Relaxed structures from a DFT study of Al on Si's site in Si2N2O (Cmc21)

They can include metastable forms and reference structures, such as a clean host or a free molecule. Learned potentials proposed many of the starting structures, and made any amorphous part.

The perfect supercell (64 N, 32 O and 64 Si atoms), relaxed in HSEsol:
160
Lattice="-4.4282 -8.2274 -9.672 4.4282 8.2274 -9.672 13.2845 2.7425 0" pbc="T T T"
N 1.94 -0.678 -17.677
N 6.368 2.064 -17.677
N 11.343 2.064 -17.677
O 8.856 1.143 -17.168
O 13.284 3.886 -17.169
Si 1.566 0.825 -16.925
Si 7.289 0.825 -16.925
Si 10.422 0.825 -16.925
Si 11.717 3.568 -16.925
N 2.487 -2.064 -15.259
N 1.94 0.678 -15.259
N 6.915 0.678 -15.259
N 10.796 0.678 -15.259
N 2.487 3.421 -15.259
N 6.368 3.421 -15.259
N 11.343 3.421 -15.259
O -0.001 -1.143 -14.751
O 8.856 -1.143 -14.751
O 4.428 1.599 -14.75
O 8.856 4.342 -14.751
Si 1.566 -0.825 -14.507
Si 7.289 -0.825 -14.507
Si 10.422 -0.825 -14.507
Si 2.861 1.917 -14.507
Si 5.994 1.917 -14.507
Si 11.717 1.917 -14.507
Si 7.289 4.66 -14.507
Si 10.422 4.66 -14.507
N 2.487 -3.421 -12.841
N 6.368 -3.421 -12.841
N 1.94 -0.678 -12.841
N 6.915 -0.678 -12.841
N 10.796 -0.678 -12.841
N 2.487 2.064 -12.841
N 6.368 2.064 -12.841
N 11.343 2.064 -12.841
N 6.915 4.807 -12.841
N 10.796 4.807 -12.841
N 15.225 7.549 -12.841
O -0.001 -4.342 -12.333
O 4.428 -1.599 -12.333
O 8.856 1.143 -12.333
O 4.428 3.886 -12.333
O 13.284 3.886 -12.333
O 8.856 6.628 -12.333
Si -1.567 -4.659 -12.089
Si 1.566 -4.659 -12.089
Si 2.861 -1.917 -12.089
Si 5.994 -1.917 -12.089
Si 1.566 0.825 -12.089
Si 7.289 0.825 -12.089
Si 10.422 0.825 -12.089
Si 2.861 3.568 -12.089
Si 5.994 3.568 -12.089
Si 11.717 3.568 -12.089
Si 7.289 6.31 -12.089
Si 10.422 6.31 -12.089
N -1.941 -4.807 -10.423
N 1.94 -4.807 -10.423
N 6.915 -4.807 -10.423
N 2.487 -2.064 -10.423
N 6.368 -2.064 -10.423
N 1.94 0.678 -10.423
N 6.915 0.678 -10.423
N 10.796 0.678 -10.423
N 2.487 3.421 -10.423
N 6.368 3.421 -10.423
N 11.343 3.421 -10.423
N 6.915 6.163 -10.423
N 10.796 6.163 -10.423
N 11.343 8.906 -10.423
N 15.225 8.906 -10.423
O -0.001 -6.628 -9.915
O 4.427 -3.886 -9.915
O -0.001 -1.143 -9.915
O 8.856 -1.143 -9.915
O 4.428 1.599 -9.915
O 8.856 4.342 -9.915
O 4.428 7.084 -9.915
O 13.284 7.084 -9.914
Si -1.567 -6.31 -9.671
Si 1.566 -6.31 -9.671
Si 2.861 -3.568 -9.671
Si 5.994 -3.568 -9.671
Si 1.566 -0.825 -9.671
Si 7.289 -0.825 -9.671
Si 10.422 -0.825 -9.671
Si 2.861 1.917 -9.671
Si 5.994 1.917 -9.671
Si 11.717 1.917 -9.671
Si 7.289 4.66 -9.671
Si 10.422 4.66 -9.671
Si 5.994 7.402 -9.671
Si 11.717 7.402 -9.671
Si 14.85 7.402 -9.671
Si 16.146 10.144 -9.671
N -1.941 -6.163 -8.005
N 2.487 -3.421 -8.005
N 6.368 -3.421 -8.005
N 1.94 -0.678 -8.005
N 6.915 -0.678 -8.005
N 10.796 -0.678 -8.005
N 2.487 2.064 -8.005
N 6.368 2.064 -8.005
N 11.343 2.064 -8.005
N 6.915 4.807 -8.005
N 10.796 4.807 -8.005
N 11.343 7.549 -8.005
N 15.225 7.549 -8.005
O -0.001 -4.342 -7.497
O 4.428 -1.599 -7.497
O 8.856 1.143 -7.496
O 4.428 3.886 -7.497
O 13.284 3.886 -7.496
O 8.856 6.628 -7.496
Si -1.567 -4.659 -7.253
Si 1.566 -4.659 -7.253
Si 2.861 -1.917 -7.253
Si 5.994 -1.917 -7.253
Si 1.566 0.825 -7.253
Si 7.289 0.825 -7.253
Si 10.422 0.825 -7.253
Si 2.861 3.568 -7.253
Si 5.994 3.568 -7.253
Si 11.717 3.568 -7.253
Si 7.289 6.31 -7.253
Si 10.422 6.31 -7.253
N 2.487 -2.064 -5.587
N 6.368 -2.064 -5.587
N 1.94 0.678 -5.587
N 6.915 0.678 -5.587
N 10.796 0.678 -5.587
N 2.487 3.421 -5.587
N 6.368 3.421 -5.587
N 11.343 3.421 -5.587
N 10.796 6.163 -5.587
O -0.001 -1.143 -5.079
O 8.856 -1.143 -5.078
O 4.428 1.599 -5.079
O 8.856 4.342 -5.079
Si 1.566 -0.825 -4.835
Si 7.289 -0.825 -4.835
Si 10.422 -0.825 -4.835
Si 2.861 1.917 -4.835
Si 5.994 1.917 -4.835
Si 11.717 1.917 -4.835
Si 7.289 4.66 -4.835
Si 10.422 4.66 -4.835
N 1.94 -0.678 -3.169
N 6.915 -0.678 -3.169
N 2.487 2.064 -3.169
N 6.368 2.064 -3.169
N 11.343 2.064 -3.169
O 8.856 1.143 -2.66
O 13.284 3.886 -2.66
Si 1.566 0.825 -2.417
Si 7.289 0.825 -2.417
Si 10.422 0.825 -2.417
Si 11.717 3.568 -2.417
N 1.94 0.678 -0.751

A periodic cell (1 Al, 64 N, 32 O and 63 Si atoms, charge +1, net moment 2 μB), relaxed in HSEsol:
160
Lattice="-4.4282 -8.2274 -9.672 4.4282 8.2274 -9.672 13.2845 2.7425 0" pbc="T T T"
N 1.935 -0.678 -17.672
N 6.372 2.065 -17.675
N 11.341 2.074 -17.675
O 8.858 1.138 -17.178
O 13.286 3.892 -17.17
Si 1.565 0.836 -16.918
Si 7.293 0.824 -16.932
Si 10.423 0.833 -16.922
Si 11.719 3.576 -16.925
N 1.946 0.68 -15.255
N 6.923 0.671 -15.266
N 10.797 0.681 -15.258
N 2.494 3.417 -15.254
N 6.372 3.42 -15.257
N 11.35 3.425 -15.258
N 2.489 -2.059 -15.248
O 8.864 -1.157 -14.772
O 0.003 -1.146 -14.768
O 8.861 4.348 -14.777
O 4.436 1.599 -14.737
Si 1.561 -0.818 -14.499
Si 7.298 -0.841 -14.529
Si 10.426 -0.827 -14.51
Si 2.868 1.915 -14.498
Si 6.006 1.907 -14.519
Si 11.724 1.917 -14.511
Si 7.301 4.669 -14.538
Si 10.424 4.66 -14.512
N 6.923 -0.694 -12.869
N 6.927 4.821 -12.866
N 2.503 -3.409 -12.816
N 6.356 -3.423 -12.842
N 1.93 -0.674 -12.835
N 10.805 -0.689 -12.845
N 2.495 2.062 -12.83
N 6.389 2.058 -12.844
N 11.364 2.057 -12.842
N 10.773 4.803 -12.84
N 15.246 7.55 -12.841
O 0.013 -4.339 -12.351
O 8.881 1.147 -12.428
O 13.268 3.912 -12.39
O 4.429 -1.577 -12.326
O 8.848 6.64 -12.314
Si 6.01 3.575 -12.168
O 4.44 3.891 -12.239
Si -1.549 -4.662 -12.094
Si 1.574 -4.651 -12.077
Si 2.865 -1.898 -12.072
Si 5.994 -1.913 -12.095
Si 1.537 0.831 -12.095
Si 7.335 0.797 -12.127
Si 10.431 0.818 -12.107
Si 2.851 3.562 -12.068
Si 11.716 3.567 -12.104
Si 7.282 6.328 -12.103
Si 10.415 6.307 -12.084
N 7.038 0.631 -10.471
N 6.43 3.459 -10.462
N -1.907 -4.804 -10.425
N 1.937 -4.8 -10.413
N 6.914 -4.802 -10.422
N 6.375 -2.063 -10.428
N 2.485 -2.05 -10.411
N 1.824 0.683 -10.418
N 10.753 0.674 -10.427
N 2.445 3.42 -10.417
N 11.35 3.413 -10.434
N 6.897 6.176 -10.424
N 10.788 6.159 -10.42
N 11.346 8.908 -10.418
N 15.218 8.91 -10.42
O 0.006 -6.645 -9.912
O 4.426 -3.875 -9.916
O -0.031 -1.208 -9.911
O 4.297 1.535 -9.908
O 8.858 4.327 -9.918
O 4.42 7.083 -9.912
O 13.272 7.087 -9.902
O 8.888 -1.246 -9.846
Si -1.555 -6.309 -9.67
Si 1.568 -6.308 -9.668
Si 2.861 -3.558 -9.667
Si 5.992 -3.563 -9.674
Si 7.335 -0.851 -9.687
Si 1.524 -0.835 -9.67
Si 10.44 -0.842 -9.668
Al 5.93 1.801 -9.706
Si 2.769 1.902 -9.67
Si 11.699 1.901 -9.681
Si 7.332 4.725 -9.653
Si 10.445 4.651 -9.677
Si 5.974 7.427 -9.665
Si 11.709 7.404 -9.668
Si 14.835 7.412 -9.666
Si 16.135 10.151 -9.67
N -1.934 -6.164 -8.004
N 2.493 -3.416 -8
N 6.37 -3.408 -8.005
N 1.913 -0.676 -8.005
N 6.894 -0.655 -8.014
N 10.819 -0.677 -8.003
N 2.421 2.071 -8.001
N 11.331 2.067 -8.015
N 6.9 4.806 -8
N 10.784 4.799 -8.01
N 11.333 7.548 -8.005
N 15.235 7.561 -8.005
N 6.442 2.093 -7.925
O 0.008 -4.343 -7.492
O 4.42 -1.578 -7.498
O 8.871 1.145 -7.504
O 4.42 3.803 -7.524
O 13.259 3.883 -7.483
O 8.85 6.611 -7.515
Si 1.573 -4.659 -7.256
Si 2.851 -1.904 -7.262
Si 5.979 -1.915 -7.252
Si 10.452 0.819 -7.253
Si 2.827 3.554 -7.257
Si 11.7 3.562 -7.25
Si 10.422 6.305 -7.26
Si -1.555 -4.664 -7.248
Si 1.536 0.821 -7.244
Si 7.348 0.773 -7.197
Si 5.972 3.623 -7.184
Si 7.292 6.333 -7.232
N 2.485 -2.054 -5.593
N 6.37 -2.057 -5.588
N 1.934 0.681 -5.583
N 6.926 0.679 -5.558
N 10.798 0.675 -5.585
N 2.501 3.423 -5.585
N 11.326 3.412 -5.587
N 10.792 6.153 -5.598
N 6.343 3.45 -5.539
O -0.006 -1.144 -5.083
O 8.86 -1.14 -5.072
O 4.435 1.591 -5.091
O 8.848 4.338 -5.086
Si 1.557 -0.822 -4.839
Si 7.294 -0.84 -4.811
Si 10.432 -0.83 -4.831
Si 2.865 1.915 -4.837
Si 5.991 1.923 -4.808
Si 11.714 1.917 -4.831
Si 7.298 4.677 -4.802
Si 10.416 4.655 -4.835
N 1.924 -0.675 -3.168
N 6.913 -0.683 -3.155
N 2.501 2.059 -3.169
N 6.376 2.067 -3.154
N 11.347 2.066 -3.165
O 8.86 1.129 -2.67
O 13.28 3.899 -2.661
Si 1.56 0.837 -2.419
Si 7.296 0.824 -2.407
Si 10.428 0.826 -2.417
Si 11.714 3.573 -2.417
N 1.937 0.687 -0.75

A periodic cell (1 Al, 64 N, 32 O and 63 Si atoms, net moment 1 μB), relaxed in HSEsol:
160
Lattice="-4.4282 -8.2274 -9.672 4.4282 8.2274 -9.672 13.2845 2.7425 0" pbc="T T T"
N 1.922 -0.679 -17.672
N 6.367 2.064 -17.676
N 11.338 2.065 -17.679
O 8.851 1.138 -17.188
O 13.275 3.886 -17.153
Si 10.413 0.816 -16.951
Si 1.559 0.824 -16.916
Si 7.286 0.821 -16.932
Si 11.704 3.576 -16.935
N 2.461 -2.069 -15.258
N 6.937 0.686 -15.258
N 10.792 0.668 -15.282
N 2.492 3.414 -15.252
N 6.357 3.431 -15.259
N 11.32 3.425 -15.266
N 1.939 0.677 -15.25
O 4.445 1.582 -14.806
O 8.84 4.346 -14.833
O -0.011 -1.151 -14.661
O 8.863 -1.148 -14.737
Si 11.705 1.918 -14.571
Si 1.576 -0.821 -14.483
Si 7.294 -0.821 -14.507
Si 10.429 -0.835 -14.515
Si 2.889 1.911 -14.51
Si 5.999 1.922 -14.52
Si 7.289 4.67 -14.522
Si 10.393 4.689 -14.525
N 11.281 2.035 -12.873
N 10.696 4.854 -12.88
N 2.495 -3.426 -12.837
N 6.372 -3.423 -12.841
N 1.997 -0.682 -12.839
N 6.926 -0.673 -12.839
N 10.808 -0.687 -12.839
N 2.607 2.055 -12.832
N 6.359 2.073 -12.849
N 6.952 4.812 -12.846
N 15.228 7.534 -12.832
O 13.412 3.914 -12.442
O 0.005 -4.343 -12.333
O 4.448 -1.608 -12.324
O 8.852 1.159 -12.345
O 4.456 3.95 -12.319
O 8.822 6.727 -12.29
Si -1.553 -4.678 -12.081
Si 1.574 -4.664 -12.087
Si 2.884 -1.927 -12.082
Si 6.011 -1.921 -12.09
Si 1.637 0.835 -12.103
Si 7.272 0.835 -12.095
Si 10.381 0.77 -12.052
Si 2.9 3.573 -12.087
Si 6.012 3.586 -12.092
Si 7.276 6.326 -12.085
Si 10.377 6.327 -12.091
Al 11.789 3.689 -12.042
N -1.937 -4.814 -10.418
N 1.94 -4.811 -10.42
N 6.908 -4.81 -10.425
N 2.493 -2.068 -10.42
N 6.384 -2.065 -10.426
N 1.964 0.671 -10.424
N 6.922 0.684 -10.429
N 10.81 0.673 -10.413
N 2.502 3.416 -10.424
N 6.382 3.42 -10.427
N 6.891 6.16 -10.422
N 10.789 6.157 -10.425
N 11.347 8.902 -10.421
N 15.218 8.899 -10.421
N 11.362 3.427 -10.312
O 0 -6.635 -9.911
O 4.427 -3.884 -9.92
O 0.001 -1.164 -9.919
O 8.866 -1.132 -9.926
O 4.44 1.601 -9.905
O 8.85 4.358 -9.906
O 4.417 7.087 -9.915
O 13.282 7.072 -9.911
Si -1.566 -6.322 -9.665
Si 1.568 -6.316 -9.671
Si 2.86 -3.57 -9.669
Si 5.992 -3.567 -9.679
Si 1.564 -0.826 -9.678
Si 7.297 -0.82 -9.678
Si 10.433 -0.835 -9.656
Si 2.871 1.911 -9.669
Si 6.004 1.923 -9.67
Si 7.288 4.665 -9.668
Si 5.982 7.401 -9.668
Si 11.711 7.39 -9.674
Si 14.849 7.388 -9.68
Si 16.136 10.142 -9.676
Si 11.726 1.933 -9.639
Si 10.422 4.653 -9.646
N -1.945 -6.17 -8
N 2.485 -3.42 -8.004
N 6.363 -3.414 -8.015
N 1.927 -0.677 -8.007
N 6.917 -0.67 -8.017
N 10.791 -0.69 -7.992
N 11.366 2.038 -7.964
N 2.487 2.06 -8.004
N 6.379 2.069 -8.005
N 6.912 4.811 -8.001
N 10.766 4.809 -7.97
N 11.336 7.545 -8.004
N 15.226 7.54 -8.012
O -0.004 -4.346 -7.504
O 4.42 -1.59 -7.516
O 8.862 1.138 -7.498
O 4.43 3.883 -7.497
O 13.274 3.9 -7.488
O 8.842 6.651 -7.473
Si 1.562 -4.658 -7.256
Si 2.855 -1.91 -7.259
Si 5.987 -1.905 -7.272
Si 1.554 0.827 -7.256
Si 7.296 0.828 -7.254
Si 2.865 3.562 -7.258
Si 5.998 3.569 -7.251
Si -1.566 -4.668 -7.246
Si 10.424 0.815 -7.234
Si 11.707 3.568 -7.246
Si 7.278 6.314 -7.248
Si 10.408 6.316 -7.24
N 2.48 -2.053 -5.592
N 6.366 -2.05 -5.615
N 1.931 0.682 -5.587
N 6.922 0.679 -5.588
N 10.783 0.667 -5.568
N 2.498 3.419 -5.586
N 6.366 3.418 -5.584
N 11.336 3.42 -5.577
N 10.794 6.174 -5.574
O 8.852 -1.158 -5.069
O -0.012 -1.146 -5.092
O 4.43 1.592 -5.077
O 8.852 4.356 -5.081
Si 1.55 -0.823 -4.84
Si 7.285 -0.83 -4.835
Si 10.418 -0.841 -4.823
Si 2.864 1.909 -4.836
Si 5.998 1.912 -4.834
Si 11.709 1.913 -4.833
Si 7.284 4.66 -4.834
Si 10.42 4.663 -4.834
N 1.906 -0.682 -3.17
N 6.901 -0.675 -3.172
N 2.488 2.057 -3.168
N 6.371 2.062 -3.168
N 11.347 2.056 -3.164
O 8.857 1.133 -2.665
O 13.279 3.9 -2.654
Si 1.557 0.823 -2.416
Si 7.289 0.819 -2.418
Si 10.422 0.814 -2.418
Si 11.716 3.563 -2.418
N 1.935 0.675 -0.749

A periodic cell (1 Al, 64 N, 32 O and 63 Si atoms, charge -1), relaxed in HSEsol:
160
Lattice="-4.4282 -8.2274 -9.672 4.4282 8.2274 -9.672 13.2845 2.7425 0" pbc="T T T"
N 1.93 -0.678 -17.673
N 6.377 2.067 -17.675
N 11.34 2.066 -17.679
O 8.863 1.135 -17.183
O 13.279 3.887 -17.158
Si 1.561 0.826 -16.915
Si 7.299 0.823 -16.929
Si 10.43 0.817 -16.928
Si 11.71 3.567 -16.912
N 2.48 -2.062 -15.255
N 1.959 0.683 -15.256
N 6.939 0.686 -15.258
N 10.807 0.66 -15.273
N 2.497 3.417 -15.255
N 6.363 3.432 -15.258
N 11.324 3.42 -15.257
O 8.856 -1.156 -14.76
O 0.001 -1.124 -14.794
O 4.455 1.592 -14.802
O 8.844 4.356 -14.843
Si 1.557 -0.816 -14.503
Si 7.295 -0.823 -14.507
Si 10.423 -0.831 -14.506
Si 2.897 1.913 -14.51
Si 6.01 1.922 -14.514
Si 11.712 1.912 -14.495
Si 7.299 4.67 -14.521
Si 10.403 4.675 -14.508
N 11.364 1.993 -12.861
N 10.69 4.863 -12.871
N 2.482 -3.419 -12.838
N 6.367 -3.421 -12.842
N 1.957 -0.675 -12.845
N 6.915 -0.675 -12.842
N 10.767 -0.715 -12.833
N 2.613 2.054 -12.832
N 6.373 2.07 -12.844
N 6.959 4.812 -12.844
N 15.237 7.537 -12.835
O 13.395 4 -12.411
O -0.007 -4.351 -12.332
O 4.431 -1.606 -12.332
O 8.861 1.129 -12.324
O 4.464 3.946 -12.316
O 8.829 6.741 -12.281
Si -1.576 -4.671 -12.088
Si 1.561 -4.658 -12.088
Si 2.861 -1.913 -12.091
Si 5.997 -1.916 -12.092
Si 7.299 0.828 -12.091
Si 10.443 0.822 -12.096
Si 1.603 0.853 -12.107
Si 2.904 3.571 -12.088
Si 6.023 3.581 -12.091
Al 11.761 3.609 -12.09
Si 7.286 6.327 -12.083
Si 10.389 6.322 -12.095
N -1.942 -4.816 -10.419
N 1.936 -4.805 -10.421
N 6.905 -4.809 -10.427
N 2.489 -2.063 -10.424
N 6.37 -2.065 -10.426
N 1.964 0.672 -10.429
N 6.917 0.677 -10.426
N 10.8 0.672 -10.415
N 2.503 3.419 -10.426
N 6.388 3.419 -10.424
N 6.891 6.158 -10.422
N 10.787 6.17 -10.421
N 11.352 8.911 -10.42
N 15.226 8.902 -10.424
N 11.365 3.427 -10.321
O 0.002 -6.633 -9.904
O 4.424 -3.885 -9.914
O 0.001 -1.167 -9.898
O 8.857 -1.153 -9.909
O 4.439 1.607 -9.903
O 8.856 4.367 -9.9
O 4.419 7.093 -9.915
O 13.285 7.084 -9.909
Si -1.567 -6.316 -9.668
Si 1.57 -6.312 -9.669
Si 2.857 -3.564 -9.673
Si 5.992 -3.567 -9.673
Si 1.56 -0.822 -9.679
Si 7.293 -0.825 -9.675
Si 10.425 -0.824 -9.671
Si 2.867 1.912 -9.672
Si 6.006 1.92 -9.671
Si 11.715 1.927 -9.657
Si 7.295 4.665 -9.666
Si 10.437 4.653 -9.661
Si 5.985 7.401 -9.667
Si 11.713 7.395 -9.675
Si 14.854 7.393 -9.677
Si 16.137 10.146 -9.67
N -1.943 -6.17 -8.003
N 2.48 -3.417 -8.007
N 6.371 -3.42 -8.012
N 1.937 -0.673 -8.008
N 6.91 -0.672 -8.014
N 10.791 -0.691 -7.998
N 11.364 2.039 -7.97
N 2.486 2.062 -8.006
N 6.38 2.068 -8.004
N 6.912 4.812 -8
N 10.774 4.812 -7.977
N 11.34 7.55 -8.004
N 15.232 7.543 -8.013
O -0.002 -4.35 -7.501
O 4.423 -1.598 -7.512
O 8.86 1.134 -7.495
O 4.43 3.877 -7.495
O 13.277 3.896 -7.483
O 8.847 6.649 -7.485
Si -1.569 -4.666 -7.252
Si 1.565 -4.658 -7.253
Si 2.857 -1.911 -7.259
Si 5.992 -1.914 -7.263
Si 1.558 0.827 -7.255
Si 7.294 0.823 -7.253
Si 2.862 3.563 -7.253
Si 5.998 3.568 -7.251
Si 11.708 3.565 -7.255
Si 10.427 0.814 -7.243
Si 7.283 6.315 -7.246
Si 10.413 6.316 -7.246
N 2.477 -2.055 -5.592
N 6.369 -2.054 -5.61
N 1.937 0.677 -5.587
N 6.922 0.679 -5.587
N 10.786 0.669 -5.573
N 2.488 3.412 -5.587
N 6.368 3.421 -5.584
N 11.336 3.422 -5.581
N 10.786 6.175 -5.577
O 8.855 -1.15 -5.067
O -0.012 -1.143 -5.092
O 4.432 1.594 -5.077
O 8.85 4.346 -5.073
Si 1.552 -0.824 -4.839
Si 7.284 -0.833 -4.831
Si 10.422 -0.839 -4.826
Si 2.863 1.91 -4.835
Si 5.999 1.914 -4.834
Si 11.707 1.916 -4.838
Si 7.283 4.665 -4.833
Si 10.418 4.664 -4.836
N 1.905 -0.688 -3.169
N 6.903 -0.664 -3.17
N 2.494 2.046 -3.167
N 6.374 2.07 -3.168
N 11.346 2.06 -3.168
O 8.861 1.138 -2.663
O 13.279 3.897 -2.652
Si 1.559 0.82 -2.416
Si 7.291 0.825 -2.418
Si 10.427 0.816 -2.418
Si 11.713 3.566 -2.419
N 1.94 0.673 -0.75
